Relaxed structures: I41md NbP(101) on P-6m2 WC(11-20)

3 cells of NbP(101) on 4 of WC(11-20), with [13-1] along [1-102]; the film is strained by +0.6% and −4.6% in the plane and +1.5% along its normal. The learned potential PET-MAD placed the film on the substrate, for up to three pairs of terminations. DFT then relaxed up to 6 Å on each side of the interface, with the rest of the substrate held and the rest of the film rigid, and the same atoms of each slab alone.

The interface (32 C, 24 Nb, 24 P and 32 W atoms), relaxed in r2SCAN+rVV10:
112
Lattice="5.6658 5.0315 0 -5.6658 5.0315 0 0 0 38.4" pbc="T T F"
W 0 2.423 7.294
C -4.248 5.992 7.327
C -1.415 5.992 7.327
C 1.417 5.992 7.327
C 4.25 5.992 7.327
W -2.833 7.454 7.294
W 0 7.454 7.294
W 2.833 7.454 7.294
W 0.001 0.006 8.591
C -1.417 3.365 8.623
C 1.415 3.365 8.623
W -2.832 5.037 8.591
W 0.001 5.037 8.591
W 2.834 5.037 8.591
C -1.417 8.396 8.623
C 1.415 8.396 8.623
W -2.833 2.526 10.092
W 0 2.526 10.092
W 2.833 2.526 10.092
C -4.251 5.867 10.092
C -1.418 5.867 10.092
C 1.415 5.867 10.092
C 4.248 5.867 10.092
W 0 7.557 10.092
C -1.419 3.351 11.541
C 1.414 3.351 11.541
W -5.665 5.031 11.537
W -2.832 5.031 11.537
W 0.001 5.031 11.537
W 2.834 5.031 11.537
C -1.419 8.382 11.541
C 1.414 8.382 11.541
W 0.001 2.517 12.993
C -4.246 5.871 12.988
C -1.419 5.874 12.991
C 1.413 5.878 12.983
C 4.248 5.874 12.981
W -2.83 7.545 12.999
W 2.829 7.548 13.001
W -0.002 7.551 13.006
C -1.424 3.357 14.441
C 1.42 3.354 14.44
W -2.837 5.037 14.446
W 0.003 5.036 14.416
W 2.831 5.032 14.429
W 5.663 5.029 14.421
C -1.42 8.38 14.464
C 1.413 8.384 14.471
W 0.002 2.525 15.893
W 2.829 2.525 15.931
C -4.208 5.876 15.908
C -1.444 5.891 15.933
C 1.437 5.881 15.895
C 4.208 5.899 15.851
W 2.819 7.548 15.935
W 0.018 7.556 15.973
C -1.45 3.465 17.12
W 0.008 0.04 17.196
W 0.016 4.971 17.191
C 1.438 3.436 17.266
C -1.433 8.487 17.267
W -2.811 4.947 17.435
W 2.806 5.057 17.358
C 1.361 8.467 17.491
P -1.16 1.168 19.006
P -1.245 8.065 18.981
Nb 0.767 2.849 19.212
P -0.984 4.726 19.315
Nb 0.761 6.542 19.383
Nb -4.921 4.551 19.654
Nb -2.395 2.972 20.321
Nb 3.243 4.671 20.421
Nb -2.437 6.344 20.364
P 0.986 4.654 21.277
P 0.985 1.322 21.371
P 1.016 7.956 21.442
P -2.084 4.645 22.197
P 3.619 6.345 22.211
P -2.052 8.003 22.214
Nb -0.299 2.991 22.741
Nb -0.301 6.303 22.747
Nb -0.286 9.689 22.77
Nb 2.295 4.654 23.534
Nb -3.368 6.336 23.545
Nb 2.304 8.002 23.557
P 0.06 1.299 24.645
P 0.06 4.654 24.645
P 0.06 8.008 24.645
P 2.681 2.974 25.414
P -2.984 4.651 25.414
P 2.681 6.328 25.414
Nb -1.235 2.977 26.002
Nb 4.43 4.654 26.002
Nb -1.235 6.331 26.002
Nb 1.381 1.297 26.784
Nb 1.381 4.651 26.784
Nb 1.381 8.005 26.784
P -0.868 1.299 27.868
P -0.868 4.654 27.868
P -0.868 8.008 27.868
P 1.739 2.973 28.692
P -3.926 4.65 28.692
P 1.739 6.327 28.692
Nb -2.126 2.977 29.262
Nb 3.54 4.654 29.262
Nb -2.126 6.331 29.262
Nb 0.392 1.295 29.922
Nb 0.392 4.649 29.922
Nb 0.392 8.004 29.922
P -1.679 4.654 31.141
P 3.987 6.332 31.141
P -1.679 8.009 31.141

The strained slab of I41md NbP(101) alone (24 Nb and 24 P atoms), relaxed in r2SCAN+rVV10:
48
Lattice="5.6658 5.0315 0 -5.6658 5.0315 0 0 0 25.6" pbc="T T F"
P -1.207 1.271 6.751
P -1.207 4.625 6.751
P -1.207 7.979 6.751
Nb 0.519 2.948 7.29
Nb -5.147 4.625 7.29
Nb 0.519 6.302 7.29
Nb -2.469 2.948 8.089
Nb 3.196 4.625 8.089
Nb -2.469 6.302 8.089
P 0.934 1.271 9.083
P 0.934 4.625 9.083
P 0.934 7.979 9.083
P -2.135 4.625 9.932
P 3.531 6.302 9.932
P -2.135 7.979 9.932
Nb -0.371 2.948 10.466
Nb -0.371 6.302 10.466
Nb -0.371 9.657 10.466
Nb 2.216 4.625 11.258
Nb -3.45 6.302 11.258
Nb 2.216 7.979 11.258
P -0.02 1.272 12.363
P -0.02 4.626 12.363
P -0.02 7.98 12.363
P 2.601 2.946 13.132
P -3.064 4.624 13.132
P 2.601 6.301 13.132
Nb -1.315 2.949 13.72
Nb 4.35 4.626 13.72
Nb -1.315 6.303 13.72
Nb 1.301 1.269 14.502
Nb 1.301 4.624 14.502
Nb 1.301 7.978 14.502
P -0.948 1.272 15.586
P -0.947 4.626 15.586
P -0.947 7.981 15.586
P 1.659 2.946 16.41
P -4.006 4.623 16.41
P 1.659 6.3 16.41
Nb -2.206 2.949 16.98
Nb 3.46 4.627 16.98
Nb -2.206 6.304 16.98
Nb 0.312 1.268 17.639
Nb 0.312 4.622 17.639
Nb 0.312 7.976 17.639
P -1.758 4.627 18.859
P 3.907 6.304 18.859
P -1.759 7.981 18.859

The interface (32 C, 24 Nb, 24 P and 32 W atoms), relaxed in r2SCAN+rVV10:
112
Lattice="5.6658 5.0315 0 -5.6658 5.0315 0 0 0 38.4" pbc="T T F"
W 0 2.423 7.644
W -2.833 7.454 7.644
W 0 7.454 7.644
W 2.833 7.454 7.644
C -4.248 5.992 7.677
C -1.415 5.992 7.677
C 1.417 5.992 7.677
C 4.25 5.992 7.677
W 0.001 0.006 8.941
W -2.832 5.037 8.941
W 0.001 5.037 8.941
W 2.834 5.037 8.941
C -1.417 3.365 8.973
C 1.415 3.365 8.973
C -1.417 8.396 8.973
C 1.415 8.396 8.973
W -2.833 2.526 10.442
W 0 2.526 10.442
W 2.833 2.526 10.442
C -4.251 5.867 10.442
C -1.418 5.867 10.442
C 1.415 5.867 10.442
C 4.248 5.867 10.442
W 0 7.557 10.442
C -1.419 3.351 11.891
C 1.414 3.351 11.891
W -5.665 5.031 11.887
W -2.832 5.031 11.887
W 0.001 5.031 11.887
W 2.834 5.031 11.887
C -1.419 8.382 11.891
C 1.414 8.382 11.891
W -0.001 2.516 13.348
W 2.833 2.517 13.346
C -4.25 5.869 13.338
C -1.414 5.873 13.332
C 1.418 5.873 13.339
C 4.247 5.875 13.339
W 0.003 7.548 13.349
W -2.833 2.517 13.353
C -1.425 3.355 14.801
C 1.412 3.351 14.803
W -2.832 5.034 14.772
W 0.006 5.034 14.777
W 2.832 5.03 14.789
W 5.665 5.031 14.783
C -1.412 8.394 14.795
C 1.422 8.381 14.816
W 2.826 2.517 16.245
C -4.244 5.889 16.247
C -1.398 5.903 16.186
C 4.235 5.869 16.246
W -2.841 2.525 16.287
W -0.006 2.503 16.255
C 1.426 5.876 16.258
W 0.018 7.564 16.272
C -1.408 3.493 17.549
W -5.627 5.034 17.626
W 0.018 5.045 17.638
W -2.762 5.124 17.649
W 2.792 4.947 17.688
C -1.432 8.382 17.691
C 1.442 8.515 17.71
C 1.378 3.269 17.774
P -1.16 6.985 18.822
P -1.45 3.696 19.286
P 4.253 5.883 19.287
P 1.365 2.453 19.505
P 1.201 8.804 19.584
P 1.325 5.53 19.762
Nb -2.747 5.612 20.396
Nb 3.123 3.954 20.502
Nb 2.909 7.26 20.673
Nb 0.041 0.566 21.165
Nb 0.035 3.922 21.2
Nb -0.046 7.229 21.174
P -2.212 3.971 22.339
P -2.241 7.25 22.316
P 3.49 5.556 22.366
P 0.399 8.937 23.045
P 0.389 2.236 23.063
P 0.408 5.602 23.079
Nb 2.156 3.906 23.677
Nb -3.522 5.595 23.678
Nb 2.166 7.272 23.688
Nb -0.896 3.911 24.462
Nb 4.769 5.588 24.462
Nb -0.896 7.266 24.462
P -3.125 3.91 25.564
P 2.541 5.588 25.564
P -3.125 7.265 25.564
P -0.582 2.232 26.347
P -0.582 5.586 26.347
P -0.582 8.941 26.347
Nb 1.2 3.911 26.879
Nb -4.465 5.588 26.879
Nb 1.2 7.265 26.879
Nb -1.843 3.91 27.757
Nb 3.822 5.587 27.757
Nb -1.843 7.264 27.757
P 1.531 2.234 28.708
P -4.134 3.911 28.708
P 1.532 5.588 28.708
P -1.464 2.232 29.736
P 4.202 3.909 29.736
P -1.464 5.586 29.736
Nb 0.377 0.557 30.101
Nb 0.377 3.912 30.101
Nb 0.377 7.266 30.101
Nb -2.949 3.911 30.771
Nb 2.717 5.588 30.771
Nb -2.949 7.265 30.771

The strained slab of I41md NbP(101) alone (24 Nb and 24 P atoms), relaxed in r2SCAN+rVV10:
48
Lattice="5.6658 5.0315 0 -5.6658 5.0315 0 0 0 25.6" pbc="T T F"
P -1.077 3.901 6.957
P 4.589 5.578 6.957
P -1.077 7.255 6.957
P 1.346 2.223 7.749
P -4.32 3.9 7.749
P 1.346 5.577 7.75
Nb -2.493 2.223 8.233
Nb 3.173 3.9 8.233
Nb -2.493 5.577 8.233
Nb 0.083 0.546 9.097
Nb 0.083 3.9 9.097
Nb 0.083 7.254 9.097
P -2.179 3.9 10.143
P 3.487 5.577 10.143
P -2.179 7.254 10.143
P 0.429 2.223 10.992
P 0.429 5.577 10.992
P 0.429 8.931 10.992
Nb 2.199 3.9 11.545
Nb -3.467 5.577 11.545
Nb 2.199 7.254 11.545
Nb -0.873 3.9 12.334
Nb 4.793 5.577 12.334
Nb -0.873 7.255 12.334
P -3.102 3.899 13.436
P 2.564 5.576 13.436
P -3.102 7.254 13.436
P -0.558 2.221 14.22
P -0.558 5.575 14.22
P -0.558 8.93 14.22
Nb 1.224 3.9 14.752
Nb -4.442 5.577 14.752
Nb 1.224 7.254 14.752
Nb -1.82 3.898 15.629
Nb 3.846 5.576 15.629
Nb -1.82 7.253 15.629
P 1.555 2.223 16.58
P -4.111 3.9 16.58
P 1.555 5.577 16.58
P -1.44 2.22 17.608
P 4.226 3.898 17.608
P -1.44 5.575 17.608
Nb 0.4 0.546 17.973
Nb 0.4 3.901 17.973
Nb 0.4 7.255 17.973
Nb -2.926 3.9 18.643
Nb 2.74 5.577 18.643
Nb -2.926 7.254 18.643
